Relaxed structures: Fm-3m YN(100) on Fd-3m Ge(100)

5 cells of YN(100) on 4 of Ge(100), with [031] along [011]; the film is strained by +3.6% and +3.6% in the plane and −1.4% along its normal. The learned potential PET-MAD placed the film on the substrate, for up to three pairs of terminations. DFT then relaxed up to 6 Å on each side of the interface, with the rest of the substrate held and the rest of the film rigid, and the same atoms of each slab alone.

The interface (64 Ge, 8 H, 50 N and 50 Y atoms), relaxed in r2SCAN+rVV10:
172
Lattice="8.0016 0 0 0 8.0016 0 0 0 60.48" pbc="T T F"
H 1.194 2.016 7.227
H 2.812 2.007 7.232
H 5.195 2.016 7.227
H 6.813 2.007 7.232
H 1.194 6.016 7.227
H 2.812 6.008 7.232
H 5.195 6.016 7.227
H 6.813 6.008 7.232
Ge 0.005 2.009 8.172
Ge 4.006 2.009 8.172
Ge 0.005 6.01 8.172
Ge 4.006 6.01 8.172
Ge 0.003 0.008 9.549
Ge 4.004 0.008 9.549
Ge 0.003 4.009 9.549
Ge 4.004 4.009 9.549
Ge 2.004 0.005 10.958
Ge 6.004 0.005 10.958
Ge 2.004 4.005 10.958
Ge 6.004 4.005 10.958
Ge 2.001 2.005 12.379
Ge 6.002 2.005 12.379
Ge 2.001 6.005 12.379
Ge 6.002 6.005 12.379
Ge 0 2 13.796
Ge 4.001 2 13.796
Ge 0 6.001 13.796
Ge 4.001 6.001 13.796
Ge 0 0 15.21
Ge 4.001 0 15.21
Ge 0 4.001 15.21
Ge 4.001 4.001 15.21
Ge 2 0 16.625
Ge 6.001 0 16.625
Ge 2 4.001 16.625
Ge 6.001 4.001 16.625
Ge 2 2 18.039
Ge 6.001 2 18.039
Ge 2 6.001 18.039
Ge 6.001 6.001 18.039
Ge 0 2 19.454
Ge 4.001 2 19.454
Ge 0 6.001 19.454
Ge 4.001 6.001 19.454
Ge 0 0 20.868
Ge 4.001 0 20.868
Ge 0 4.001 20.868
Ge 4.001 4.001 20.868
Ge 2 0 22.283
Ge 6.001 0 22.283
Ge 2 4.001 22.283
Ge 6.001 4.001 22.283
Ge 2 2 23.697
Ge 6.001 2 23.697
Ge 2 6.001 23.697
Ge 6.001 6.001 23.697
Ge 4.042 1.962 25.075
Ge 7.96 6.038 25.077
Ge 7.947 1.982 25.173
Ge 4.054 6.018 25.177
Ge 4.095 3.92 26.493
Ge 7.899 4.075 26.491
Ge 4.099 0.062 26.603
Ge 7.901 7.942 26.601
Ge 1.995 4.014 27.683
Ge 1.998 0.019 27.807
Ge 5.999 3.985 28.158
Ge 6.002 7.992 28.31
Ge 1.757 2.092 29.113
Ge 2.232 5.95 29.098
Ge 7.069 2.129 29.574
Ge 4.94 5.838 29.565
N 6.811 2.302 31.519
N 5.211 5.639 31.513
Y 4.177 3.068 31.58
Y 7.843 4.851 31.576
Y 6.01 7.962 31.658
N 3.626 0.749 31.839
Y 1.237 1.417 31.763
Y 2.799 6.417 31.776
N 0.371 7.184 31.841
N 2.038 4.022 31.872
Y 6.805 2.388 34.012
N 4.447 3.174 33.982
N 7.577 4.741 33.979
Y 5.219 5.524 34.021
N 6.008 7.957 34.028
Y 3.65 0.744 34.096
N 1.17 1.571 34.091
Y 2.007 3.945 34.084
N 2.85 6.358 34.107
Y 0.374 7.156 34.099
N 3.611 0.756 36.464
Y 1.21 1.556 36.464
N 6.812 2.356 36.464
Y 4.411 3.156 36.464
N 2.011 3.957 36.464
Y 7.612 4.757 36.464
N 5.211 5.557 36.464
Y 2.811 6.357 36.464
N 0.41 7.157 36.464
Y 6.011 7.957 36.464
Y 3.611 0.756 38.874
N 1.21 1.556 38.874
Y 6.812 2.356 38.874
N 4.411 3.156 38.874
Y 2.011 3.957 38.874
N 7.612 4.757 38.874
Y 5.211 5.557 38.874
N 2.811 6.357 38.874
Y 0.41 7.157 38.874
N 6.011 7.957 38.874
N 3.611 0.756 41.283
Y 1.21 1.556 41.283
N 6.812 2.356 41.283
Y 4.411 3.156 41.283
N 2.011 3.957 41.283
Y 7.612 4.757 41.283
N 5.211 5.557 41.283
Y 2.811 6.357 41.283
N 0.41 7.157 41.283
Y 6.011 7.957 41.283
Y 3.611 0.756 43.692
N 1.21 1.556 43.692
Y 6.812 2.356 43.692
N 4.411 3.156 43.692
Y 2.011 3.957 43.692
N 7.612 4.757 43.692
Y 5.211 5.557 43.692
N 2.811 6.357 43.692
Y 0.41 7.157 43.692
N 6.011 7.957 43.692
N 3.611 0.756 46.102
Y 1.21 1.556 46.102
N 6.812 2.356 46.102
Y 4.411 3.156 46.102
N 2.011 3.957 46.102
Y 7.612 4.757 46.102
N 5.211 5.557 46.102
Y 2.811 6.357 46.102
N 0.41 7.157 46.102
Y 6.011 7.957 46.102
Y 3.611 0.756 48.511
N 1.21 1.556 48.511
Y 6.812 2.356 48.511
N 4.411 3.156 48.511
Y 2.011 3.957 48.511
N 7.612 4.757 48.511
Y 5.211 5.557 48.511
N 2.811 6.357 48.511
Y 0.41 7.157 48.511
N 6.011 7.957 48.511
N 3.605 0.753 50.944
Y 1.215 1.556 50.928
N 6.806 2.354 50.944
Y 4.415 3.157 50.928
N 2.005 3.954 50.944
Y 7.616 4.757 50.928
N 5.206 5.554 50.944
Y 2.815 6.357 50.928
N 0.405 7.155 50.944
Y 6.016 7.957 50.928
N 1.205 1.552 53.234
N 4.406 3.152 53.234
N 7.606 4.752 53.234
N 2.805 6.353 53.234
N 6.006 7.953 53.234
Y 3.611 0.751 53.258
Y 6.812 2.352 53.258
Y 2.011 3.952 53.258
Y 5.211 5.552 53.258
Y 0.41 7.152 53.258

The strained slab of Fm-3m YN(100) alone (50 N and 50 Y atoms), relaxed in r2SCAN+rVV10:
100
Lattice="8.0016 0 0 0 8.0016 0 0 0 34.56" pbc="T T F"
N 3.607 0.77 6.55
Y 1.208 1.558 6.517
N 6.807 2.367 6.55
Y 4.411 3.155 6.517
N 2.005 3.969 6.55
Y 7.611 4.76 6.517
N 5.204 5.569 6.55
Y 2.812 6.355 6.516
N 0.403 7.168 6.55
Y 6.01 7.959 6.517
Y 3.609 0.759 8.848
N 1.208 1.562 8.828
Y 6.81 2.359 8.848
N 4.409 3.162 8.829
Y 2.009 3.96 8.848
N 7.609 4.763 8.829
Y 5.21 5.56 8.848
N 2.809 6.362 8.828
Y 0.409 7.16 8.848
N 6.009 7.964 8.829
N 3.609 0.761 11.257
Y 1.209 1.562 11.257
N 6.81 2.362 11.257
Y 4.409 3.162 11.257
N 2.009 3.962 11.257
Y 7.61 4.762 11.257
N 5.21 5.562 11.257
Y 2.809 6.363 11.257
N 0.408 7.163 11.257
Y 6.01 7.963 11.257
Y 3.609 0.761 13.666
N 1.209 1.562 13.666
Y 6.81 2.362 13.666
N 4.409 3.162 13.666
Y 2.009 3.962 13.666
N 7.61 4.762 13.666
Y 5.21 5.562 13.666
N 2.809 6.363 13.666
Y 0.408 7.163 13.666
N 6.01 7.963 13.666
N 3.609 0.761 16.076
Y 1.209 1.562 16.076
N 6.81 2.362 16.076
Y 4.409 3.162 16.076
N 2.009 3.962 16.076
Y 7.61 4.762 16.076
N 5.21 5.562 16.076
Y 2.809 6.363 16.076
N 0.408 7.163 16.076
Y 6.01 7.963 16.076
Y 3.609 0.761 18.485
N 1.209 1.562 18.485
Y 6.81 2.362 18.485
N 4.409 3.162 18.485
Y 2.009 3.962 18.485
N 7.61 4.762 18.485
Y 5.21 5.562 18.485
N 2.809 6.363 18.485
Y 0.408 7.163 18.485
N 6.01 7.963 18.485
N 3.609 0.761 20.894
Y 1.209 1.562 20.894
N 6.81 2.362 20.894
Y 4.409 3.162 20.894
N 2.009 3.962 20.894
Y 7.61 4.762 20.894
N 5.21 5.562 20.894
Y 2.809 6.363 20.894
N 0.408 7.163 20.894
Y 6.01 7.963 20.894
Y 3.609 0.761 23.304
N 1.209 1.562 23.304
Y 6.81 2.362 23.304
N 4.409 3.162 23.304
Y 2.009 3.962 23.304
N 7.61 4.762 23.304
Y 5.21 5.562 23.304
N 2.809 6.363 23.304
Y 0.408 7.163 23.304
N 6.01 7.963 23.304
N 3.603 0.759 25.737
Y 1.213 1.562 25.721
N 6.804 2.359 25.737
Y 4.413 3.162 25.721
N 2.003 3.96 25.737
Y 7.614 4.762 25.721
N 5.204 5.56 25.737
Y 2.813 6.363 25.721
N 0.403 7.16 25.737
Y 6.014 7.963 25.721
N 1.203 1.557 28.027
N 4.404 3.157 28.027
N 7.604 4.758 28.027
N 2.804 6.358 28.027
N 6.004 7.958 28.027
Y 3.609 0.757 28.05
Y 6.81 2.357 28.05
Y 2.009 3.957 28.05
Y 5.21 5.558 28.05
Y 0.408 7.158 28.05
